Relaxed surfaces of AsSc4Te3 (P63/mmc)

Miller indices refer to the conventional cell with roughly a = 4.1 Å, c = 26.9 Å. A slab's termination, or an adsorbate's site, needn't be the most stable one. Unless it was free, the lattice is the bulk crystal's, which may come from another functional.

A (10-10) slab (6 As, 24 Sc and 18 Te atoms), relaxed in r2SCAN+rVV10:
48
Lattice="4.0421 0 0 0 27.0582 0 0 0 26.5685" pbc="T T F"
Te 2.021 16.865 7.526
Te 2.021 23.722 7.526
Sc 0 18.448 8.86
Sc 0 22.14 8.86
Sc 0 15.154 8.975
Sc 0 25.434 8.975
Te 2.021 6.765 9.378
As 2.021 13.61 9.797
As 2.021 26.977 9.797
Te 2.021 20.294 9.927
Sc 0 5.177 10.771
Sc 0 8.353 10.771
Sc 0 1.229 10.996
Sc 0 12.3 10.996
Te 0 16.87 11.24
Te 0 23.718 11.24
Te 2.021 3.29 11.796
Te 2.021 10.239 11.796
Sc 2.021 14.965 12.267
Sc 2.021 25.623 12.267
Sc 2.021 18.587 12.358
Sc 2.021 22 12.358
Te 0 6.765 13.1
As 0 0 13.284
As 0 13.529 13.284
Te 0 20.294 13.469
Sc 2.021 5.058 14.211
Sc 2.021 8.471 14.211
Sc 2.021 1.436 14.302
Sc 2.021 12.094 14.302
Te 2.021 16.819 14.773
Te 2.021 23.769 14.773
Te 0 3.341 15.328
Te 0 10.188 15.328
Sc 0 14.758 15.572
Sc 0 25.829 15.572
Sc 0 18.706 15.798
Sc 0 21.882 15.798
Te 2.021 6.765 16.642
As 2.021 0.081 16.771
As 2.021 13.448 16.771
Te 2.021 20.294 17.191
Sc 0 1.624 17.593
Sc 0 11.905 17.593
Sc 0 4.918 17.709
Sc 0 8.611 17.709
Te 2.021 3.336 19.042
Te 2.021 10.193 19.042

A (10-16) slab (8 As, 32 Sc and 24 Te atoms), relaxed in r2SCAN+rVV10 with the first 24 atoms held:
64
Lattice="4.0421 0 0 0 34.2532 0 0 0 26.7372" pbc="T T F"
Sc 2.021 6.784 11.378
Te 2.021 30.197 11.827
Sc 0 1.764 11.913
As 0 17.082 11.986
As 2.021 34.208 11.986
Te 2.021 3.966 12.145
Sc 0 32.399 12.059
Sc 2.021 27.379 12.594
Sc 0 14.557 12.98
Te 2.021 20.377 13.067
Sc 0 22.48 13.222
Te 0 7.445 13.369
Te 2.021 24.572 13.369
Sc 2.021 9.537 13.515
Te 0 11.64 13.67
Sc 2.021 17.46 13.757
Sc 0 4.638 14.144
Te 0 28.051 14.592
Sc 2.021 33.871 14.678
As 2.021 14.935 14.751
Sc 2.021 30.253 14.824
As 0 32.062 14.751
Te 0 1.82 14.911
Sc 0 25.233 15.359
Te 0 11.536 7.681
Te 0 15.652 7.936
Sc 0 18.416 7.989
Sc 2.021 13.535 8.168
Sc 0 8.893 8.813
Te 0 32.312 8.954
As 0 2.005 9.138
Te 0 6.049 9.198
As 2.021 19.332 9.239
Sc 2.021 0.154 9.391
Sc 2.021 3.748 9.362
Sc 0 29.666 9.956
Sc 2.021 16.663 10.17
Te 0 22.633 10.265
Te 0 26.797 10.367
Te 2.021 9.596 10.626
Sc 2.021 24.624 10.592
Sc 0 11.697 10.678
Te 2.021 13.776 10.948
Sc 0 19.616 11.018
Sc 2.021 12.401 15.719
Te 0 18.241 15.79
Sc 0 7.393 16.145
Sc 2.021 20.32 16.06
Te 0 22.421 16.112
Te 2.021 5.22 16.37
Te 2.021 9.384 16.472
Sc 0 15.354 16.567
Sc 2.021 2.351 16.781
Sc 0 31.863 17.346
Sc 0 28.269 17.375
As 0 12.685 17.498
Te 2.021 25.968 17.54
As 2.021 30.011 17.599
Te 2.021 33.958 17.783
Sc 2.021 23.124 17.924
Sc 0 18.482 18.569
Sc 2.021 13.601 18.749
Te 2.021 16.365 18.801
Te 2.021 20.481 19.057

A (10-18) slab (10 As, 40 Sc and 30 Te atoms), relaxed in r2SCAN+rVV10:
80
Lattice="4.0421 0 0 0 38.9409 0 0 0 26.4179" pbc="T T F"
Te 0 0.438 7.466
Te 0 10.426 7.536
Sc 2.021 2.461 8.033
Te 0 4.689 8.008
Sc 0 7.613 8.149
Te 0 24.232 8.055
Sc 2.021 12.45 8.298
As 0 14.323 8.288
Sc 0 36.46 8.275
As 0 33.879 8.457
Sc 2.021 16.037 8.684
Te 0 18.38 8.675
Sc 0 21.338 8.663
Sc 2.021 26.191 8.807
Te 0 28.389 9.002
Sc 0 31.366 9.256
Te 2.021 7.988 10.074
Te 2.021 37.059 10.149
Sc 2.021 5.089 10.216
Sc 2.021 34.06 10.259
Sc 0 0.198 10.415
Sc 0 10.143 10.544
Te 2.021 21.695 10.579
Te 2.021 2.234 10.828
As 2.021 11.917 10.862
Sc 2.021 18.784 10.855
As 2.021 31.426 10.917
Sc 0 13.714 11.005
Sc 0 23.771 10.99
Sc 2.021 28.778 11.349
Te 2.021 15.881 11.503
Te 2.021 25.805 11.571
Te 0 5.449 12.381
Te 0 34.496 12.52
Sc 0 31.508 12.706
Sc 0 2.581 12.873
Sc 2.021 7.593 12.995
Te 0 19.108 13.021
Sc 2.021 36.542 13.005
As 0 9.401 13.209
As 0 28.871 13.209
Sc 2.021 11.208 13.423
Sc 2.021 21.2 13.413
Te 0 38.635 13.396
Sc 0 16.221 13.545
Sc 0 26.235 13.712
Te 0 23.246 13.898
Te 0 13.353 14.037
Te 2.021 31.937 14.847
Te 2.021 2.921 14.915
Sc 2.021 28.964 15.069
Sc 0 5.088 15.413
Sc 0 33.971 15.428
As 2.021 26.316 15.501
Sc 2.021 0.017 15.563
As 2.021 6.884 15.556
Te 2.021 16.568 15.59
Te 2.021 36.048 15.839
Sc 0 8.658 15.874
Sc 0 18.604 16.003
Sc 2.021 13.713 16.202
Sc 2.021 23.683 16.159
Te 2.021 10.814 16.344
Te 2.021 20.683 16.269
Sc 0 26.376 17.162
Te 0 29.354 17.416
Sc 2.021 31.551 17.611
Te 0 0.422 17.743
Sc 2.021 2.764 17.734
Sc 0 36.405 17.755
As 0 23.864 17.961
As 0 4.478 18.13
Sc 2.021 6.352 18.12
Sc 0 21.283 18.143
Sc 0 11.188 18.269
Te 0 14.112 18.41
Sc 2.021 16.34 18.385
Te 0 33.511 18.363
Te 0 8.376 18.882
Te 0 18.364 18.952

A (10-12) slab (8 As, 32 Sc and 24 Te atoms), relaxed in r2SCAN+rVV10:
64
Lattice="4.0421 0 0 0 27.9493 0 0 0 28.4558" pbc="T T F"
Te 0 6.556 7.253
Te 0 16.725 7.642
Sc 2.021 4.628 8.257
Sc 0 25.949 8.269
Te 0 2.638 8.715
Sc 2.021 14.744 8.695
Sc 2.021 7.756 8.969
As 2.021 27.229 9.127
As 0 13.052 9.176
Sc 2.021 17.984 9.284
Te 0 23.372 9.277
Sc 2.021 11.525 10.1
Sc 2.021 21.571 10.323
Te 0 9.345 10.422
Sc 0 0.199 10.67
Te 0 19.54 10.74
Te 2.021 5.657 10.872
Sc 2.021 25.118 10.988
Te 2.021 15.943 11.268
Sc 0 3.651 11.427
Sc 0 13.839 11.851
Te 2.021 1.727 12.253
Sc 0 7.081 12.345
As 0 26.152 12.52
As 2.021 12.23 12.622
Sc 0 17.406 12.742
Te 2.021 22.773 12.869
Sc 0 10.561 13.252
Sc 0 20.742 13.413
Te 2.021 8.474 13.899
Sc 2.021 27.215 13.957
Te 0 4.756 14.177
Te 2.021 18.809 14.279
Sc 0 24.3 14.498
Te 0 15.091 14.557
Sc 2.021 2.823 15.043
Sc 2.021 13.004 15.204
Te 0 0.792 15.586
Sc 2.021 6.159 15.714
As 0 11.335 15.833
As 2.021 25.363 15.936
Sc 2.021 16.484 16.111
Te 0 21.838 16.203
Sc 2.021 9.726 16.605
Sc 2.021 19.914 17.028
Te 0 7.622 17.188
Sc 0 26.397 17.468
Te 0 17.908 17.584
Te 2.021 4.025 17.716
Sc 2.021 23.366 17.786
Te 2.021 14.22 18.033
Sc 0 1.994 18.132
Sc 0 12.04 18.356
Te 2.021 0.193 19.179
Sc 0 5.581 19.172
As 2.021 10.513 19.28
As 0 24.286 19.328
Sc 0 15.809 19.487
Te 2.021 20.927 19.741
Sc 0 8.821 19.761
Sc 0 18.937 20.199
Sc 2.021 25.565 20.187
Te 2.021 6.84 20.814
Te 2.021 17.009 21.203

A (10-14) slab (8 As, 32 Sc and 24 Te atoms), relaxed in r2SCAN+rVV10:
64
Lattice="4.0421 0 0 0 30.4665 0 0 0 27.5721" pbc="T T F"
Sc 0 21.371 8.002
Sc 0 1.938 8.194
Te 0 18.659 8.504
Te 2.021 11.114 8.63
Te 0 29.689 8.586
Te 0 14.68 9.093
As 2.021 22.427 9.123
Sc 0 9.027 9.223
Sc 2.021 16.657 9.192
As 2.021 7.281 9.325
Sc 2.021 27.682 9.295
Te 0 25.704 9.389
Te 2.021 3.463 9.466
Sc 0 5.587 9.801
Sc 2.021 0.577 10.454
Sc 0 12.118 10.463
Sc 2.021 19.997 10.514
Sc 0 23.031 10.821
Te 2.021 17.327 11.902
Te 0 9.594 11.999
Sc 0 15.197 12.014
Te 2.021 28.446 11.976
Sc 2.021 7.407 12.136
As 0 20.715 12.208
Sc 0 26.336 12.269
Te 0 1.615 12.438
As 0 5.63 12.396
Te 2.021 13.114 12.383
Sc 2.021 3.825 12.522
Te 2.021 24.268 12.645
Sc 0 29.473 13.739
Sc 2.021 10.545 13.833
Sc 0 18.51 13.771
Sc 2.021 21.508 13.802
Te 0 15.751 14.927
Sc 0 5.726 15.05
Te 2.021 7.937 15.134
As 2.021 3.922 15.176
Te 0 26.904 15.189
Sc 2.021 13.682 15.303
Sc 0 2.144 15.436
As 2.021 19.304 15.364
Te 0 11.572 15.596
Sc 2.021 24.821 15.558
Te 2.021 30.425 15.573
Te 0 22.691 15.67
Sc 2.021 16.987 16.751
Sc 0 8.975 17.118
Sc 0 20.021 17.059
Sc 2.021 27.9 17.109
Sc 2.021 3.965 17.772
Te 0 6.089 18.106
As 0 2.271 18.247
Te 2.021 14.314 18.184
Sc 2.021 0.524 18.349
Sc 0 12.337 18.277
As 0 17.592 18.449
Sc 0 23.362 18.38
Te 2.021 25.338 18.479
Te 0 28.904 18.942
Te 2.021 10.329 18.986
Te 2.021 21.359 19.068
Sc 2.021 7.613 19.378
Sc 2.021 18.647 19.57

A (10-17) slab (8 As, 32 Sc and 24 Te atoms), relaxed in r2SCAN+rVV10 with the first 29 atoms held:
64
Lattice="4.0421 0 0 2.021 36.5046 0 0 0 24.6301" pbc="T T F"
Te 4.042 35.496 10.231
Sc 4.042 14.767 10.349
Sc 4.042 1.169 10.629
Sc 2.021 9.834 10.605
As 2.021 2.979 10.693
Te 2.021 16.852 10.663
Te 4.042 25.61 10.724
Sc 4.042 4.788 10.758
Sc 4.042 32.628 10.782
Sc 2.021 27.695 11.037
Te 2.021 6.966 11.156
Sc 4.042 22.649 11.19
Te 4.042 29.77 11.342
As 4.042 20.056 11.991
Te 4.042 10.343 12.639
Sc 4.042 17.464 12.791
Te 2.021 33.146 12.825
Sc 2.021 12.418 12.944
Sc 4.042 7.485 13.2
Sc 4.042 35.324 13.224
As 4.042 0.629 13.288
Te 4.042 14.502 13.258
Te 2.021 23.261 13.318
Sc 2.021 2.439 13.353
Sc 2.021 30.278 13.377
Sc 4.042 25.345 13.632
Te 4.042 4.617 13.751
Sc 2.021 20.299 13.785
Te 2.021 27.42 13.937
Te 4.042 15.024 7.332
Te 4.042 1.305 7.539
Sc 4.042 22.195 7.828
Sc 2.021 17.028 7.884
Te 4.042 19.218 7.866
As 4.042 5.254 8.014
Sc 2.021 3.373 8.121
Te 2.021 27.942 8.064
Sc 4.042 12.23 8.167
Sc 2.021 35.075 8.329
Sc 2.021 6.988 8.365
Te 4.042 9.323 8.37
Te 2.021 32.158 8.531
Sc 4.042 29.947 8.57
Sc 2.021 24.918 8.69
As 2.021 22.363 9.471
Te 2.021 12.699 10.057
Sc 2.021 19.785 10.155
As 2.021 17.702 14.539
Sc 4.042 10.091 15.41
Te 2.021 7.897 15.459
Sc 2.021 15.103 15.62
Te 4.042 30.801 15.607
Sc 2.021 33.124 15.618
Sc 2.021 5.001 15.658
Sc 4.042 27.903 15.815
Sc 4.042 0.221 15.86
Te 2.021 12.044 15.904
As 4.042 34.853 15.967
Te 4.042 20.958 16.095
Sc 2.021 23.12 16.096
Sc 4.042 17.99 16.199
Te 2.021 2.281 16.449
Te 4.042 25.119 16.649
As 4.042 15.667 17.158

A (20-21) slab (12 As, 48 Sc and 36 Te atoms), relaxed in r2SCAN+rVV10 with the first 45 atoms held:
96
Lattice="4.0421 0 0 2.021 54.2296 0 0 0 27.8782" pbc="T T F"
Sc 2.021 0.854 11.704
Te 2.021 36.867 11.695
Te 4.042 19.799 11.76
Sc 2.021 4.484 11.939
Sc 2.021 41.508 11.995
Sc 2.021 7.962 12.164
As 4.042 26.55 12.197
Sc 2.021 45.138 12.23
Sc 2.021 11.592 12.399
Sc 2.021 48.615 12.455
Te 4.042 33.3 12.634
Te 2.021 16.233 12.699
Sc 2.021 52.245 12.69
Te 4.042 2.657 12.99
As 4.042 40.051 13.07
Te 2.021 23.215 13.151
Te 4.042 9.639 13.442
Sc 2.021 27.856 13.451
Te 4.042 46.801 13.507
Sc 4.042 14.28 13.742
Sc 2.021 31.486 13.686
Sc 2.021 34.964 13.911
As 4.042 53.552 13.944
Sc 4.042 17.91 13.977
Sc 2.021 38.594 14.145
Sc 4.042 21.388 14.202
Te 2.021 6.073 14.38
Sc 4.042 25.018 14.436
Te 2.021 43.235 14.446
Te 4.042 29.659 14.737
As 2.021 12.823 14.817
Te 2.021 50.217 14.897
Sc 4.042 0.628 15.197
Te 4.042 36.641 15.188
Te 2.021 19.573 15.254
Sc 4.042 4.258 15.432
Sc 4.042 41.282 15.489
Sc 4.042 7.736 15.657
As 2.021 26.324 15.69
Sc 4.042 44.912 15.723
Sc 4.042 11.366 15.892
Sc 4.042 48.389 15.948
Te 2.021 33.074 16.127
Te 4.042 16.007 16.192
Sc 4.042 52.019 16.183
Te 2.021 43.609 7.417
Te 2.021 50.743 7.871
Sc 4.042 25.618 8.059
As 2.021 27.07 8.631
Sc 4.042 41.804 8.771
Sc 4.042 45.16 8.807
Te 2.021 33.633 8.944
Te 4.042 16.425 9.123
Sc 4.042 49.03 9.057
Sc 4.042 52.362 9.438
Te 4.042 23.253 9.513
As 2.021 40.202 9.534
Te 2.021 47.033 9.908
Sc 4.042 28.088 10.108
Sc 4.042 31.925 10.189
Sc 2.021 14.567 10.442
As 2.021 53.854 10.396
Sc 2.021 17.991 10.509
Sc 4.042 35.103 10.464
Sc 4.042 38.875 10.746
Te 4.042 6.307 10.772
Sc 2.021 21.636 10.836
Sc 2.021 25.265 10.861
Te 2.021 29.998 11.122
Te 4.042 43.458 11.066
As 4.042 12.982 11.241
Te 4.042 50.435 11.512
Te 2.021 2.439 16.374
As 2.021 39.89 16.644
Te 4.042 22.918 16.743
Te 2.021 9.417 16.822
Sc 4.042 27.729 16.765
Sc 2.021 14.005 17.136
Sc 4.042 31.118 17.137
Te 2.021 46.568 17.112
Sc 2.021 17.804 17.431
Sc 4.042 34.883 17.38
Sc 4.042 38.303 17.447
As 2.021 53.249 17.49
Sc 2.021 21.077 17.602
Te 4.042 5.843 17.977
As 4.042 12.674 18.35
Te 2.021 29.388 18.305
Sc 2.021 0.512 18.447
Sc 2.021 3.845 18.827
Te 2.021 36.45 18.76
Te 4.042 19.307 18.895
Sc 2.021 7.715 19.078
Sc 2.021 11.073 19.115
Te 4.042 2.133 20.01
Te 4.042 9.268 20.464

A (10-11) slab (6 As, 24 Sc and 18 Te atoms), relaxed in r2SCAN+rVV10 with the first 20 atoms held:
48
Lattice="4.0421 0 0 2.021 27.2837 0 0 0 26.8092" pbc="T T F"
Te 4.042 19.228 11.389
Te 4.042 2.042 11.518
Sc 2.021 10.996 11.5
Te 2.021 15.609 12.097
As 4.042 25.936 12.256
Te 4.042 8.98 12.416
Sc 4.042 13.593 13.013
Te 2.021 22.547 12.995
Te 2.021 5.361 13.124
Sc 4.042 17.2 13.479
Sc 2.021 27.16 13.591
Sc 4.042 20.656 13.927
As 2.021 12.07 13.992
Sc 4.042 3.483 14.058
Sc 4.042 24.264 14.393
Sc 4.042 6.94 14.505
Te 2.021 18.779 14.86
Te 2.021 1.592 14.99
Sc 4.042 10.547 14.972
Te 4.042 15.159 15.569
Sc 4.042 25.261 8.063
Te 4.042 16.029 8.546
As 2.021 26.673 8.725
Te 4.042 22.806 9.354
Te 4.042 5.827 9.509
Sc 2.021 14.09 9.741
Sc 2.021 17.507 10.025
Sc 2.021 0.307 10.264
As 4.042 12.45 10.431
Sc 2.021 21.117 10.579
Sc 2.021 4.044 10.663
Sc 2.021 24.725 10.842
Sc 2.021 7.273 11.069
Te 2.021 8.54 15.779
As 2.021 25.458 15.759
Sc 2.021 13.099 16.383
Te 4.042 22.015 16.562
Te 4.042 4.894 16.714
Sc 2.021 16.87 16.92
Sc 4.042 26.808 16.892
Sc 2.021 20.124 17.302
Sc 2.021 2.859 17.504
As 4.042 11.692 17.511
Sc 2.021 6.698 17.931
Sc 2.021 10.046 18.175
Te 4.042 18.274 18.478
Te 4.042 1.059 18.551
Te 4.042 8.159 19.409

A (10-15) slab (8 As, 32 Sc and 24 Te atoms), relaxed in r2SCAN+rVV10 with the first 23 atoms held:
64
Lattice="4.0421 0 0 2.021 32.2257 0 0 0 27.1812" pbc="T T F"
Te 2.021 11.336 11.386
Sc 4.042 13.433 11.353
Sc 2.021 29.229 11.843
As 4.042 18.917 12.121
Sc 2.021 8.605 12.399
Te 2.021 22.293 12.915
Sc 4.042 24.401 12.889
Te 2.021 26.498 12.856
Sc 4.042 16.487 13.328
Sc 4.042 3.65 13.363
Te 2.021 5.863 13.405
As 2.021 1.853 13.591
Sc 4.042 0.057 13.818
Te 4.042 30.069 13.776
Sc 2.021 19.446 13.853
Te 4.042 9.435 14.325
Sc 2.021 11.531 14.292
Te 4.042 13.639 14.266
Sc 4.042 27.327 14.782
As 2.021 17.016 15.06
Sc 4.042 6.704 15.338
Sc 2.021 22.5 15.828
Te 4.042 24.597 15.795
Te 2.021 9.511 7.443
As 2.021 5.523 7.703
Te 2.021 1.582 7.806
Sc 4.042 7.319 7.758
Sc 4.042 19.971 8.015
Sc 4.042 3.714 8.1
Te 4.042 17.219 8.201
Te 4.042 13.171 8.351
Sc 2.021 15.137 8.627
Sc 4.042 31.278 9.078
As 2.021 20.961 9.202
Sc 4.042 10.42 9.35
Te 4.042 28.456 9.678
Te 4.042 24.305 9.93
Sc 2.021 26.311 10.086
Sc 2.021 18.378 10.347
Sc 2.021 5.512 10.472
Te 4.042 7.734 10.542
As 4.042 3.738 10.71
Sc 2.021 1.945 10.845
Sc 4.042 21.367 10.947
Te 2.021 31.994 10.9
Te 2.021 15.55 11.384
Te 4.042 20.401 15.798
Sc 2.021 1.737 16.196
Sc 2.021 14.593 16.242
Te 4.042 3.914 16.385
Sc 4.042 30.467 16.537
As 2.021 32.214 16.625
Sc 4.042 17.597 16.832
Te 2.021 28.22 16.901
Sc 4.042 9.749 17.076
Te 2.021 11.726 17.261
Te 2.021 7.646 17.42
Sc 2.021 25.429 17.536
As 4.042 15.023 17.991
Sc 2.021 4.968 18.08
Sc 4.042 20.866 18.546
Te 2.021 22.884 18.846
Te 2.021 18.792 18.972
Sc 2.021 16.037 19.16

A (20-23) slab (12 As, 48 Sc and 36 Te atoms), relaxed in r2SCAN+rVV10 with the first 42 atoms held:
96
Lattice="4.0421 0 0 2.021 55.126 0 0 0 27.4282" pbc="T T F"
As 2.021 39.177 11.437
Te 2.021 14.932 11.486
Sc 4.042 34.025 11.625
Te 2.021 28.658 11.772
Te 2.021 4.64 11.866
Sc 4.042 47.751 11.912
Sc 2.021 54.262 11.987
Sc 4.042 12.862 12.273
As 4.042 25.229 12.296
Sc 4.042 37.596 12.318
Sc 4.042 51.322 12.605
Sc 4.042 2.707 12.68
Te 2.021 45.818 12.725
Te 2.021 21.8 12.819
Sc 4.042 16.433 12.966
Te 2.021 35.526 13.105
As 2.021 11.281 13.155
Te 4.042 42.161 13.204
Sc 4.042 6.128 13.344
Te 2.021 0.761 13.491
Sc 4.042 19.854 13.63
Te 4.042 31.87 13.584
Sc 2.021 26.366 13.705
Sc 4.042 9.699 14.037
Sc 2.021 40.092 13.991
As 2.021 52.459 14.014
Sc 4.042 23.425 14.323
Te 2.021 17.921 14.443
Sc 2.021 29.937 14.398
Te 4.042 49.03 14.537
Sc 2.021 43.663 14.684
Te 2.021 7.63 14.824
Te 4.042 14.265 14.922
As 4.042 38.51 14.873
Sc 2.021 33.358 15.062
Te 4.042 27.991 15.209
Te 4.042 3.973 15.303
Sc 2.021 47.084 15.348
Sc 4.042 53.595 15.423
Sc 2.021 12.195 15.71
As 2.021 24.562 15.732
Sc 2.021 36.929 15.755
Te 4.042 15.516 7.917
Sc 4.042 24.805 8.077
Te 4.042 5.315 8.241
As 2.021 26.177 8.818
Sc 2.021 13.549 9.04
Te 4.042 22.271 9.21
Sc 2.021 3.431 9.348
Sc 2.021 16.901 9.473
As 4.042 11.885 9.648
Sc 2.021 51.993 9.635
Te 2.021 42.809 9.679
Sc 2.021 6.629 9.873
Te 4.042 1.503 9.968
Te 2.021 32.604 10.018
Sc 2.021 20.503 10.326
Sc 4.042 27.005 10.41
As 4.042 53.24 10.55
Sc 2.021 10.417 10.691
Sc 2.021 24.103 10.808
Sc 4.042 40.817 10.76
Te 4.042 18.52 10.911
Te 2.021 49.537 10.907
Sc 4.042 30.74 11.045
Sc 4.042 44.198 11.249
Te 4.042 8.281 11.265
Sc 2.021 2.047 15.99
Sc 2.021 50.617 15.989
Te 4.042 45.148 16.069
Te 4.042 21.052 16.343
Sc 2.021 15.888 16.386
Te 4.042 34.872 16.434
As 4.042 10.678 16.682
Te 2.021 41.503 16.749
Sc 2.021 5.604 16.774
Sc 2.021 19.117 16.96
Sc 4.042 25.813 16.975
Te 4.042 0.278 17.081
Te 2.021 31.174 17.134
Sc 2.021 8.997 17.271
Sc 4.042 39.37 17.337
As 4.042 51.646 17.451
Sc 4.042 29.096 17.797
Te 4.042 17.199 18.024
Te 2.021 48.28 18.037
Sc 4.042 43.174 18.095
Te 4.042 6.989 18.341
Sc 2.021 52.927 18.31
As 2.021 37.899 18.368
Sc 4.042 32.893 18.463
Sc 4.042 46.342 18.613
Te 2.021 27.232 18.73
Sc 4.042 36.215 18.923
Te 2.021 44.475 19.736
Te 2.021 34.254 20.034

A (10-13) slab (8 As, 32 Sc and 24 Te atoms), relaxed in r2SCAN+rVV10 with the first 27 atoms held:
64
Lattice="4.0421 0 0 2.021 29.0247 0 0 0 28.9044" pbc="T T F"
Sc 4.042 28.218 11.944
Te 2.021 19.225 12.208
As 4.042 22.692 12.302
Te 2.021 26.159 12.396
Sc 4.042 17.166 12.661
Te 4.042 11.436 12.94
Te 2.021 15.119 13.118
Sc 2.021 2.442 13.205
Sc 2.021 9.259 13.347
As 4.042 7.546 13.934
Sc 2.021 23.56 13.891
Sc 4.042 20.557 13.977
Sc 2.021 5.833 14.521
Sc 2.021 12.65 14.663
Te 4.042 28.998 14.75
Te 4.042 3.657 14.928
Sc 2.021 26.952 15.207
Te 4.042 17.958 15.472
As 2.021 21.425 15.566
Te 4.042 24.892 15.66
Sc 2.021 15.899 15.924
Te 2.021 10.169 16.203
Te 4.042 13.853 16.381
Sc 4.042 1.176 16.468
Sc 4.042 7.993 16.61
As 2.021 6.28 17.197
Sc 4.042 22.294 17.154
Te 2.021 2.548 8.069
Sc 4.042 22.915 8.052
Sc 4.042 0.518 8.847
Te 4.042 20.255 8.777
As 2.021 24.112 9.026
Te 4.042 27.531 9.09
Te 2.021 12.602 9.573
Sc 2.021 18.296 9.592
Te 4.042 16.323 9.751
Sc 4.042 3.542 9.908
Sc 4.042 10.518 10.293
As 2.021 8.747 10.599
Sc 2.021 21.812 10.664
Sc 4.042 24.858 10.653
Sc 4.042 13.846 11.282
Sc 4.042 7.123 11.352
Te 4.042 1.234 11.564
Te 2.021 4.922 11.554
Sc 2.021 19.278 17.193
Sc 4.042 4.578 17.742
Te 2.021 2.438 18.085
Sc 4.042 11.382 18.078
Te 2.021 27.799 18.094
Sc 4.042 25.757 18.334
Te 2.021 16.709 18.785
As 4.042 20.032 18.817
Sc 4.042 14.744 19.011
Te 2.021 23.838 19.1
Te 4.042 8.816 19.547
Sc 2.021 0.136 19.753
Sc 2.021 6.651 19.772
Te 2.021 12.793 19.843
Sc 2.021 21.182 19.837
As 4.042 5.023 20.508
Sc 2.021 3.282 20.784
Sc 2.021 10.264 20.903
Te 4.042 1.171 21.555

A (0001) slab (2 As, 8 Sc and 6 Te atoms), relaxed in r2SCAN+rVV10 with the first 10 atoms held:
16
Lattice="4.0421 0 0 -2.021 3.5005 0 0 0 40.0765" pbc="T T F"
Sc 0 2.334 12.691
Te 2.021 1.167 14.447
Sc 0 2.334 16.328
As 0 0 17.713
Sc 2.021 1.167 19.097
Te 0 2.334 20.979
Sc 2.021 1.167 22.735
Te 0 0 24.477
Sc 2.021 1.167 26.22
Te 0 2.334 27.976
Te 2.021 1.167 7.45
Sc 0 2.334 9.003
Te 0 0 10.933
Sc 2.021 1.167 29.866
As 0 0 31.276
Sc 0 2.334 32.519
